Relaxed surfaces of Hf3AlB8 (P6/mmm)

Miller indices refer to the conventional cell with roughly a = 3.1 Å, c = 13.7 Å. A slab's termination, or an adsorbate's site, needn't be the most stable one. Unless it was free, the lattice is the bulk crystal's, which may come from another functional.

A (10-14) slab (5 Al, 40 B and 15 Hf atoms), relaxed in LDA:
60
Lattice="3.0614 0 0 0 17.282 0 0 0 24.2006" pbc="T T F"
B 0 10.616 7.589
B 1.531 15.055 7.611
B 1.531 6.187 7.695
Hf 1.531 12.456 7.831
B 0 2.141 7.92
Hf 0 8.018 7.878
Hf 0 16.85 7.927
Al 1.531 3.794 8.014
B 1.531 10.008 8.11
B 0 14.415 8.1
B 0 5.641 8.294
B 1.531 1.514 8.362
B 1.531 8.881 9.6
B 0 13.245 9.553
B 1.531 0.316 9.717
B 0 4.549 9.724
Hf 0 10.782 9.973
Hf 1.531 15.124 9.989
Al 0 2.123 10.129
Hf 1.531 6.449 10.084
B 1.531 12.682 10.249
B 0 8.338 10.315
B 1.531 3.992 10.399
B 0 17.042 10.379
B 1.531 2.872 11.741
B 1.531 11.584 11.702
B 0 7.26 11.792
B 0 15.975 11.773
Hf 0 13.464 12.027
Al 1.531 0.506 12.1
Hf 1.531 9.147 12.1
Hf 0 4.831 12.174
B 0 2.32 12.428
B 0 11.035 12.409
B 1.531 6.711 12.499
B 1.531 15.423 12.46
B 0 1.253 13.821
B 1.531 14.303 13.802
B 0 9.957 13.886
B 1.531 5.613 13.951
Hf 1.531 11.846 14.117
Al 0 16.172 14.071
Hf 1.531 3.171 14.211
Hf 0 7.513 14.228
B 1.531 0.697 14.484
B 0 13.745 14.477
B 0 5.05 14.648
B 1.531 9.414 14.6
B 1.531 16.781 15.839
B 0 12.654 15.906
B 0 3.88 16.101
B 1.531 8.287 16.091
Al 1.531 14.501 16.186
Hf 0 1.445 16.274
Hf 0 10.277 16.323
B 0 16.154 16.281
Hf 1.531 5.839 16.37
B 1.531 12.108 16.506
B 1.531 3.239 16.59
B 0 7.679 16.612

A (0001) slab (2 Al, 16 B and 6 Hf atoms), relaxed in LDA:
24
Lattice="3.0614 0 0 0 5.3025 0 0 0 28.6456" pbc="T T F"
Al 0 0 7.735
B 0 1.76 9.136
B 0 3.542 9.136
B 1.531 0.885 9.198
B 1.531 4.418 9.198
Hf 1.531 2.651 10.833
Hf 0 0 10.897
B 1.531 0.887 12.6
B 0 1.77 12.596
B 0 3.533 12.596
B 1.531 4.415 12.6
Hf 0 0 14.325
Hf 1.531 2.651 14.32
B 1.531 0.881 16.05
B 0 1.764 16.046
B 0 3.538 16.046
B 1.531 4.421 16.05
Hf 1.531 2.651 17.748
Hf 0 0 17.813
B 0 1.766 19.448
B 0 3.536 19.448
B 1.531 0.891 19.509
B 1.531 4.411 19.509
Al 1.531 2.651 20.91

A (11-26) slab (9 Al, 72 B and 27 Hf atoms), relaxed in LDA:
108
Lattice="5.3025 0 0 0 16.4484 0 0 0 26.4515" pbc="T T F"
Hf 0 8.354 7.56
B 1.871 14.418 7.843
B 3.431 14.418 7.843
B 0.831 6.155 7.983
B 4.471 6.155 7.983
Hf 2.651 12.183 8.055
Al 0 4.029 8.447
B 1.783 9.83 8.408
B 3.519 9.83 8.408
B 0.819 1.927 8.659
B 4.484 1.927 8.659
Hf 2.651 7.514 8.749
Hf 0 16.014 8.706
Al 2.651 3.017 8.862
B 0.859 13.591 8.879
B 4.444 13.591 8.879
B 1.768 5.255 9.156
B 3.534 5.255 9.156
Hf 0 11.279 9.283
B 1.778 0.973 9.733
B 3.524 0.973 9.733
B 0.883 8.99 9.685
B 4.42 8.99 9.685
Hf 2.651 15.112 9.932
Hf 0 6.743 10.171
B 1.772 12.754 10.229
B 3.531 12.754 10.229
B 0.879 4.461 10.506
B 4.424 4.461 10.506
Hf 2.651 10.439 10.605
Al 0 2.274 10.784
B 0.877 0.083 10.977
B 4.426 0.083 10.977
B 1.77 8.145 11
B 3.532 8.145 11
Hf 0 14.188 11.165
Hf 2.651 5.864 11.405
B 0.883 11.89 11.509
B 4.42 11.89 11.509
B 1.763 3.57 11.724
B 3.54 3.57 11.724
Al 2.651 1.421 11.911
Hf 0 9.597 11.911
B 1.768 15.668 12.238
B 3.535 15.668 12.238
B 0.887 7.321 12.332
B 4.415 7.321 12.332
Hf 2.651 13.322 12.476
Hf 0 5.044 12.735
B 1.768 11.044 12.824
B 3.535 11.044 12.824
B 0.886 2.71 12.978
B 4.416 2.71 12.978
Al 0 0.532 13.226
Hf 2.651 8.756 13.226
B 0.886 14.803 13.473
B 4.416 14.803 13.473
B 1.768 6.469 13.627
B 3.535 6.469 13.627
Hf 0 12.469 13.716
Hf 2.651 4.19 13.975
B 0.887 10.192 14.12
B 4.415 10.192 14.12
B 1.768 1.844 14.213
B 3.535 1.844 14.213
Hf 0 7.915 14.541
Al 2.651 16.092 14.541
B 1.763 13.943 14.727
B 3.54 13.943 14.727
B 0.883 5.623 14.943
B 4.42 5.623 14.943
Hf 2.651 11.648 15.047
Hf 0 3.324 15.287
B 0.877 0.981 15.474
B 4.426 0.981 15.474
B 1.77 9.367 15.451
B 3.532 9.367 15.451
Al 0 15.238 15.667
Hf 2.651 7.074 15.847
B 0.879 13.052 15.945
B 4.424 13.052 15.945
B 1.772 4.759 16.223
B 3.531 4.759 16.223
Hf 0 10.77 16.281
Hf 2.651 2.401 16.52
B 1.778 0.092 16.718
B 3.524 0.092 16.718
B 0.883 8.523 16.766
B 4.42 8.523 16.766
Hf 0 6.233 17.169
B 1.768 12.258 17.296
B 3.534 12.258 17.296
B 0.859 3.922 17.572
B 4.444 3.922 17.572
Al 2.651 14.496 17.589
Hf 0 1.499 17.746
Hf 2.651 9.999 17.702
B 0.819 15.585 17.793
B 4.484 15.585 17.793
B 1.783 7.683 18.043
B 3.519 7.683 18.043
Al 0 13.484 18.005
Hf 2.651 5.33 18.396
B 0.831 11.358 18.468
B 4.471 11.358 18.468
B 1.871 3.095 18.609
B 3.431 3.095 18.609
Hf 0 9.159 18.892

A (10-15) slab (6 Al, 48 B and 18 Hf atoms), relaxed in LDA with the first 27 atoms held:
72
Lattice="3.0614 0 0 1.5307 19.0244 0 0 0 26.7152" pbc="T T F"
B 1.531 1.731 11.303
Al 3.061 18.376 11.456
B 3.061 15.997 11.609
B 3.061 6.09 11.841
B 3.061 1.115 11.937
Hf 3.061 3.631 11.917
B 1.531 10.407 12.339
Hf 1.531 7.94 12.407
B 1.531 5.474 12.475
Hf 3.061 12.249 12.896
B 3.061 14.765 12.876
B 3.061 9.791 12.972
B 1.531 18.908 13.205
Al 1.531 16.529 13.358
B 1.531 14.149 13.51
B 1.531 4.242 13.743
Hf 1.531 1.784 13.819
B 3.061 18.292 13.839
B 3.061 8.559 14.24
Hf 3.061 6.093 14.308
B 3.061 3.626 14.377
Hf 1.531 10.402 14.798
B 1.531 12.918 14.778
B 1.531 7.943 14.874
B 3.061 17.061 15.107
Al 3.061 14.681 15.259
B 3.061 12.302 15.412
Al 1.531 3.275 7.695
B 1.531 5.565 7.655
Hf 3.062 7.344 8.079
B 3.062 9.921 8.126
B 3.061 4.949 8.199
B 1.531 9.261 8.578
Hf 1.531 11.701 8.585
B 1.531 14.266 8.647
B 3.062 13.587 9.083
Hf 3.062 16 9.113
B 3.062 18.539 9.273
Al 3.062 1.114 9.483
B 3.061 3.639 9.453
B 1.531 17.872 9.685
B 1.531 7.969 9.896
B 1.531 2.991 10.05
Hf 1.531 5.488 10.042
B 3.062 12.29 10.393
B 3.062 7.344 10.537
Hf 3.062 9.811 10.517
B 1.531 11.657 11.028
Hf 1.531 14.108 11.021
B 1.531 16.594 10.966
B 3.061 2.369 15.687
Hf 1.531 18.943 15.689
B 1.53 16.458 15.75
Hf 1.531 4.215 16.196
B 1.53 6.695 16.18
B 1.531 1.734 16.318
Hf 3.061 8.599 16.698
B 3.061 11.047 16.664
B 3.061 6.064 16.815
B 1.53 15.136 17.028
Al 1.531 12.796 17.235
B 1.531 10.451 17.314
B 3.061 14.464 17.433
B 1.531 0.422 17.637
Hf 3.061 17.018 17.586
Hf 3.061 2.316 18.124
B 3.061 4.758 18.12
B 1.53 18.768 18.066
B 1.531 9.047 18.499
B 1.531 4.092 18.576
Hf 1.53 6.673 18.656
B 3.061 8.39 18.992

A (10-12) slab (5 Al, 40 B and 15 Hf atoms), relaxed in LDA:
60
Lattice="3.0614 0 0 0 14.6396 0 0 0 27.3413" pbc="T T F"
Hf 0 3.309 7.658
B 1.531 1.547 7.792
B 0 8.106 7.964
B 0 1.088 8.449
B 1.531 8.154 8.422
Hf 1.531 13.808 8.708
Al 0 6.195 8.904
B 0 11.995 8.95
B 1.531 4.552 9.131
B 1.531 11.563 9.622
Hf 0 9.659 9.84
B 0 4.176 9.931
Hf 1.531 2.276 10.065
B 1.531 7.643 10.139
B 0 0.374 10.169
B 0 7.288 10.922
B 1.531 0.026 10.995
Hf 0 12.78 11.214
Al 1.531 5.395 11.273
B 1.531 10.872 11.343
B 0 3.569 11.559
B 0 10.515 12.156
B 1.531 3.244 12.363
Hf 1.531 8.613 12.36
Hf 0 1.26 12.498
B 0 6.624 12.555
B 1.531 14.011 12.683
B 1.531 6.293 13.367
B 0 13.668 13.502
Al 0 4.439 13.671
Hf 1.531 11.759 13.671
B 0 9.85 13.839
B 1.531 2.585 13.974
B 1.531 9.506 14.658
B 0 2.254 14.786
Hf 0 7.618 14.843
Hf 1.531 0.265 14.982
B 1.531 5.634 14.978
B 0 13.002 15.186
B 0 5.309 15.782
B 1.531 12.646 15.998
Al 1.531 3.483 16.068
Hf 0 10.737 16.127
B 1.531 8.852 16.346
B 0 1.59 16.419
B 1.531 1.235 17.202
B 0 8.504 17.172
Hf 1.531 6.602 17.276
B 0 4.701 17.411
Hf 0 13.859 17.501
B 1.531 11.955 17.72
B 1.531 4.326 18.211
Al 0 2.683 18.437
B 0 11.522 18.391
Hf 1.531 9.709 18.633
B 1.531 0.724 18.92
B 0 7.79 18.892
B 0 0.772 19.377
B 1.531 7.331 19.55
Hf 0 5.569 19.683

A (11-22) slab (7 Al, 56 B and 21 Hf atoms), relaxed in LDA:
84
Lattice="5.3025 0 0 0 13.9848 0 0 0 25.4639" pbc="T T F"
Hf 0 9.988 7.542
B 1.797 11.526 7.873
B 3.505 11.526 7.873
Hf 0 13.309 8.138
B 0.782 4.988 8.177
B 4.521 4.988 8.177
Al 2.651 6.39 8.298
B 1.807 0.997 8.595
B 3.495 0.997 8.595
B 0.85 8.023 8.693
B 4.453 8.023 8.693
Hf 0 2.711 8.854
Hf 2.651 9.578 8.988
B 0.873 11.307 9.341
B 4.429 11.307 9.341
B 1.79 4.435 9.4
B 3.513 4.435 9.4
Hf 2.651 12.973 9.633
Al 0 6.143 9.826
B 0.872 0.67 10.024
B 4.43 0.67 10.024
B 1.763 7.618 10.166
B 3.539 7.618 10.166
Hf 2.651 2.355 10.387
Hf 0 9.33 10.551
B 0.872 4.072 10.868
B 4.43 4.072 10.868
B 1.768 10.965 10.862
B 3.534 10.965 10.862
Al 2.651 5.634 11.237
Hf 0 12.651 11.208
B 1.767 0.33 11.555
B 3.536 0.33 11.555
B 0.888 7.261 11.647
B 4.414 7.261 11.647
Hf 0 1.995 11.916
Hf 2.651 8.978 12.036
B 1.768 3.732 12.346
B 3.535 3.732 12.346
B 0.886 10.647 12.39
B 4.416 10.647 12.39
Al 0 5.317 12.732
Hf 2.651 12.309 12.732
B 1.768 6.902 13.117
B 3.535 6.902 13.117
B 0.886 13.972 13.074
B 4.416 13.972 13.074
Hf 2.651 1.656 13.428
Hf 0 8.639 13.548
B 0.888 3.373 13.817
B 4.414 3.373 13.817
B 1.767 10.304 13.908
B 3.536 10.304 13.908
Al 2.651 5 14.227
Hf 0 11.968 14.256
B 0.872 6.562 14.596
B 4.43 6.562 14.596
B 1.768 13.654 14.602
B 3.534 13.654 14.602
Hf 0 1.304 14.913
Hf 2.651 8.279 15.077
B 1.763 3.016 15.298
B 3.539 3.016 15.298
B 0.872 9.964 15.44
B 4.43 9.964 15.44
Al 0 4.491 15.638
Hf 2.651 11.646 15.831
B 1.79 6.199 16.064
B 3.513 6.199 16.064
B 0.873 13.312 16.123
B 4.429 13.312 16.123
Hf 2.651 1.056 16.476
Hf 0 7.923 16.61
B 0.85 2.611 16.771
B 4.453 2.611 16.771
B 1.807 9.637 16.868
B 3.495 9.637 16.868
Al 2.651 4.244 17.166
B 0.782 5.646 17.287
B 4.521 5.646 17.287
Hf 0 11.31 17.326
B 1.797 13.093 17.591
B 3.505 13.093 17.591
Hf 0 0.646 17.922

A (11-23) slab (8 Al, 64 B and 24 Hf atoms), relaxed in LDA with the first 39 atoms held:
96
Lattice="5.3025 0 0 2.6512 14.3976 0 0 0 27.9155" pbc="T T F"
B 1.767 2.997 11.711
B 3.535 2.997 11.711
Hf 2.651 8.216 11.852
B 3.535 13.588 12.045
B 7.07 13.588 12.045
Al 5.302 4.514 12.221
B 4.419 9.837 12.398
B 6.186 9.837 12.398
Hf 2.651 0.811 12.591
B 1.767 6.03 12.732
B 3.535 6.03 12.732
Hf 2.651 11.468 12.947
B 0.884 2.509 13.162
B 4.419 2.509 13.162
Hf 5.302 7.728 13.303
B 4.419 13.1 13.496
B 6.186 13.1 13.496
Al 2.651 4.025 13.672
B 1.767 9.348 13.848
B 3.535 9.348 13.848
Hf 5.302 0.323 14.041
B 4.419 5.542 14.183
B 6.186 5.542 14.183
Hf 5.302 10.98 14.398
B 1.767 2.02 14.612
B 3.535 2.02 14.612
Hf 2.651 7.239 14.754
B 3.535 12.612 14.947
B 7.07 12.612 14.947
Al 5.302 3.537 15.123
B 4.419 8.86 15.299
B 6.186 8.86 15.299
Hf 5.302 14.233 15.492
B 1.767 5.054 15.633
B 3.535 5.054 15.633
Hf 2.651 10.492 15.848
B 0.884 1.532 16.063
B 4.419 1.532 16.063
Hf 5.302 6.751 16.204
Hf 5.302 9.673 7.55
B 3.501 11.202 8.042
B 7.104 11.202 8.042
B 4.48 7.597 8.498
B 6.125 7.597 8.498
Hf 5.302 12.958 8.519
Hf 2.651 9.107 8.925
B 0.853 0.183 9.155
B 4.449 0.183 9.155
Al 5.303 5.628 9.487
B 4.431 10.821 9.461
B 6.173 10.821 9.461
Hf 2.651 1.823 9.645
B 1.77 7.004 9.836
B 3.532 7.004 9.836
Hf 2.651 12.462 9.946
B 0.854 3.573 10.318
B 4.448 3.573 10.318
Al 2.651 4.878 10.464
Hf 5.302 8.719 10.469
B 4.429 14.097 10.548
B 6.175 14.098 10.548
B 3.532 10.326 10.926
B 7.073 10.326 10.926
Hf 5.302 1.352 11.067
B 4.416 6.568 11.331
B 6.189 6.568 11.331
Hf 5.302 11.97 11.481
Al 2.651 3.043 16.449
B 4.416 12.109 16.409
B 6.189 12.109 16.409
B 1.777 8.354 16.788
B 3.526 8.354 16.788
Hf 2.651 13.73 16.958
B 0.862 4.601 17.074
B 4.441 4.601 17.074
B 1.777 0.954 17.442
B 3.526 0.954 17.442
Hf 5.303 9.967 17.366
Hf 2.652 6.214 17.743
B 3.522 11.601 17.89
B 7.083 11.6 17.89
Al 5.302 2.681 18.101
B 4.457 7.863 18.17
B 6.148 7.863 18.17
B 1.832 3.911 18.321
B 3.47 3.911 18.321
Hf 5.303 13.199 18.425
Hf 2.652 9.459 18.839
B 0.859 0.487 18.923
B 4.444 0.487 18.923
Al 2.651 2.054 19.205
B 4.446 11.151 19.299
B 6.158 11.151 19.298
Hf 2.651 12.732 19.857
B 1.886 0.247 20.191
B 3.417 0.247 20.191

A (11-22) slab (7 Al, 56 B and 21 Hf atoms), relaxed in LDA:
84
Lattice="5.3025 0 0 0 13.9848 0 0 0 26.2479" pbc="T T F"
B 1.882 7.994 7.81
B 3.42 7.994 7.81
Hf 0 9.862 7.932
B 1.794 11.485 8.286
B 3.509 11.485 8.286
Hf 0 13.214 8.511
B 1.795 0.937 8.937
B 3.508 0.937 8.937
Al 2.651 6.308 8.904
B 0.859 7.803 9.125
B 4.444 7.803 9.125
Hf 0 2.572 9.197
Hf 2.651 9.569 9.443
B 1.798 4.439 9.729
B 3.504 4.439 9.729
Al 0 5.661 9.654
B 0.871 11.228 9.746
B 4.432 11.228 9.746
Hf 2.651 12.926 10.025
B 0.873 0.62 10.383
B 4.429 0.62 10.383
Hf 2.651 2.341 10.68
B 1.776 7.548 10.663
B 3.527 7.548 10.663
Hf 0 9.23 10.958
B 0.876 4.023 11.15
B 4.427 4.023 11.15
B 1.764 10.927 11.286
B 3.539 10.927 11.286
Al 2.651 5.623 11.644
Hf 0 12.617 11.599
B 1.766 0.319 11.917
B 3.537 0.319 11.917
B 0.886 7.208 12.119
B 4.416 7.208 12.119
Hf 0 1.994 12.255
Hf 2.651 8.956 12.495
B 1.767 3.724 12.639
B 3.536 3.724 12.639
B 0.884 10.629 12.807
B 4.418 10.629 12.807
Al 0 5.317 13.124
Hf 2.651 12.309 13.124
B 0.884 0.005 13.441
B 4.418 0.005 13.441
B 1.767 6.91 13.609
B 3.536 6.91 13.609
Hf 2.651 1.678 13.752
Hf 0 8.64 13.993
B 0.886 3.426 14.129
B 4.416 3.426 14.129
B 1.766 10.315 14.331
B 3.537 10.315 14.331
Al 2.651 5.011 14.603
Hf 0 12.002 14.649
B 1.764 13.691 14.962
B 3.539 13.691 14.962
B 0.876 6.611 15.098
B 4.427 6.611 15.098
Hf 0 1.404 15.29
B 1.776 3.086 15.585
B 3.527 3.086 15.585
Hf 2.651 8.293 15.568
B 0.873 10.014 15.864
B 4.429 10.014 15.864
Hf 2.651 11.693 16.223
B 1.798 6.195 16.519
B 3.504 6.195 16.519
B 0.871 13.39 16.501
B 4.432 13.39 16.501
Al 0 4.973 16.594
Hf 2.651 1.065 16.805
B 0.859 2.831 17.123
B 4.444 2.831 17.123
Hf 0 8.062 17.051
Al 2.651 4.326 17.343
B 1.795 9.697 17.311
B 3.508 9.697 17.311
Hf 0 11.404 17.737
B 1.794 13.134 17.962
B 3.509 13.134 17.962
Hf 0 0.772 18.316
B 1.882 2.64 18.438
B 3.42 2.64 18.438

A (11-26) slab (9 Al, 72 B and 27 Hf atoms), relaxed in LDA:
108
Lattice="5.3025 0 0 0 16.4484 0 0 0 26.946" pbc="T T F"
Hf 2.651 2.127 7.902
B 1.864 4.46 7.901
B 3.439 4.46 7.901
B 1.824 16.361 8.204
B 3.479 16.361 8.204
Hf 2.651 14.009 8.391
Al 0 5.73 8.455
B 0.862 3.458 8.834
B 4.441 3.458 8.834
B 1.825 11.751 8.763
B 3.477 11.751 8.763
Hf 2.651 9.419 9.017
Hf 0 1.173 9.057
B 0.886 15.355 9.268
B 4.417 15.355 9.268
B 1.796 7.14 9.392
B 3.507 7.14 9.392
Hf 0 13.074 9.592
Al 2.651 5.012 9.813
B 0.889 10.777 9.859
B 4.414 10.777 9.859
B 1.776 2.632 10.119
B 3.527 2.632 10.119
Hf 0 8.5 10.227
Hf 2.651 0.306 10.405
B 0.883 6.227 10.615
B 4.42 6.227 10.615
B 1.771 14.488 10.587
B 3.532 14.488 10.587
Al 0 3.959 10.931
Hf 2.651 12.211 10.961
B 1.771 9.932 11.209
B 3.532 9.932 11.209
B 0.878 1.74 11.341
B 4.425 1.74 11.341
Hf 2.651 7.671 11.594
Hf 0 15.864 11.564
B 1.761 5.344 11.867
B 3.541 5.344 11.867
B 0.881 13.598 11.852
B 4.421 13.598 11.852
Al 2.651 3.101 12.216
Hf 0 11.328 12.176
B 0.881 9.058 12.49
B 4.422 9.058 12.49
B 1.764 0.9 12.618
B 3.539 0.9 12.618
Hf 2.651 15.002 12.845
Hf 0 6.791 12.856
B 0.883 4.453 13.09
B 4.42 4.453 13.09
B 1.765 12.733 13.151
B 3.537 12.733 13.151
Al 0 2.241 13.473
Hf 2.651 10.466 13.473
B 1.765 8.199 13.795
B 3.537 8.199 13.795
B 0.883 0.029 13.856
B 4.42 0.029 13.856
Hf 2.651 5.93 14.101
Hf 0 14.141 14.09
B 1.764 3.583 14.328
B 3.539 3.583 14.328
B 0.881 11.873 14.456
B 4.422 11.873 14.456
Al 2.651 1.382 14.73
Hf 0 9.604 14.77
B 0.881 7.334 15.094
B 4.421 7.334 15.094
B 1.761 15.587 15.079
B 3.541 15.587 15.079
Hf 0 5.067 15.382
Hf 2.651 13.261 15.352
B 0.878 2.743 15.605
B 4.425 2.743 15.605
B 1.771 10.999 15.737
B 3.532 10.999 15.737
Al 0 0.524 16.015
Hf 2.651 8.72 15.985
B 0.883 14.704 16.331
B 4.42 14.704 16.331
B 1.771 6.444 16.359
B 3.532 6.444 16.359
Hf 2.651 4.177 16.541
Hf 0 12.432 16.719
B 1.776 1.851 16.827
B 3.527 1.851 16.827
B 0.889 10.155 17.086
B 4.414 10.155 17.086
Al 2.651 15.92 17.133
Hf 0 7.858 17.354
B 1.796 13.791 17.554
B 3.507 13.791 17.554
B 0.886 5.576 17.678
B 4.417 5.576 17.678
Hf 0 3.31 17.889
Hf 2.651 11.512 17.929
B 0.862 1.025 18.112
B 4.441 1.025 18.112
B 1.825 9.18 18.183
B 3.477 9.18 18.183
Al 0 15.202 18.491
Hf 2.651 6.923 18.555
B 1.824 4.571 18.742
B 3.479 4.571 18.742
B 1.864 0.023 19.045
B 3.439 0.023 19.045
Hf 2.651 2.356 19.044

A (11-21) slab (7 Al, 56 B and 21 Hf atoms), relaxed in LDA with the first 33 atoms held:
84
Lattice="5.3025 0 0 2.6512 13.7312 0 0 0 25.4697" pbc="T T F"
B 1.767 8.029 10.721
B 3.535 8.029 10.721
Hf 5.302 9.809 10.92
B 3.535 11.509 11.111
B 7.07 11.509 11.111
Hf 5.302 13.219 11.303
B 0.884 1.199 11.495
B 4.419 1.199 11.495
Hf 2.651 2.898 11.685
B 4.419 4.678 11.885
B 6.186 4.678 11.885
Al 2.651 6.268 12.063
B 4.419 7.859 12.242
B 6.186 7.859 12.242
Hf 2.651 9.638 12.441
B 4.419 11.338 12.632
B 6.186 11.338 12.632
Hf 2.651 13.049 12.824
B 1.767 1.028 13.016
B 3.535 1.028 13.016
Hf 5.302 2.728 13.207
B 1.767 4.507 13.406
B 3.535 4.507 13.406
Al 5.302 6.098 13.585
B 1.767 7.688 13.763
B 3.535 7.688 13.763
Hf 5.302 9.468 13.963
B 3.535 11.167 14.153
B 7.07 11.167 14.153
Hf 5.302 12.878 14.345
B 0.884 0.858 14.537
B 4.419 0.858 14.537
Hf 2.651 2.557 14.728
Al 5.302 6.892 7.714
Hf 5.302 10.159 7.847
B 1.838 8.102 7.859
B 3.465 8.102 7.859
B 3.508 11.786 8.074
B 7.098 11.785 8.074
Hf 5.302 13.553 8.173
B 0.856 1.531 8.46
B 4.446 1.531 8.459
Al 2.651 6.124 8.47
Hf 2.651 3.177 8.566
B 4.458 5.009 8.868
B 6.147 5.01 8.868
B 4.44 8.273 9.267
B 6.165 8.273 9.267
Hf 2.651 9.929 9.328
B 4.429 11.673 9.55
B 6.175 11.674 9.55
Hf 2.651 13.377 9.7
B 1.777 1.354 9.932
B 3.526 1.354 9.932
Hf 5.303 3.075 10.08
B 1.768 4.82 10.349
B 3.535 4.819 10.349
Al 5.303 6.442 10.547
B 0.875 4.31 14.897
B 4.428 4.31 14.897
Al 2.652 5.887 15.25
B 4.421 7.571 15.281
B 6.184 7.572 15.281
Hf 2.651 9.298 15.526
B 4.431 10.998 15.718
B 6.174 10.998 15.718
Hf 2.651 12.703 15.944
B 1.78 0.679 16.097
B 3.522 0.679 16.097
Hf 5.303 2.382 16.276
B 1.795 4.092 16.417
B 3.508 4.092 16.417
B 1.816 7.347 16.738
B 3.487 7.347 16.738
Hf 5.302 9.102 17.059
B 3.501 10.808 17.177
B 7.104 10.808 17.177
Al 5.303 6.186 17.279
Hf 5.302 12.528 17.476
B 0.854 0.549 17.565
B 4.449 0.549 17.565
B 4.54 4.116 17.712
B 6.065 4.116 17.713
Hf 2.651 2.216 17.775
